Relaxed structures: Au3In2 with Sn on 4 of 8 In sites

The cell and atoms relaxed within their starting symmetry. The learned potential PET-MAD chose the sites of any additives.

The crystal (Au6In2Sn2), relaxed in r2SCAN:
{"group": "P2_1/m", "cell": {"a": 5.843, "b": 4.826, "c": 7.747, "beta": 93.19}, "sites": [["Au", "2e", 0.2952, 0.25, 0.0955], ["Au", "2e", 0.2984, 0.75, 0.5962], ["Au", "2e", 0.4864, 0.75, 0.2562], ["In", "2e", 0.1835, 0.25, 0.4396], ["Sn", "2e", 0.1911, 0.75, 0.9347]]}
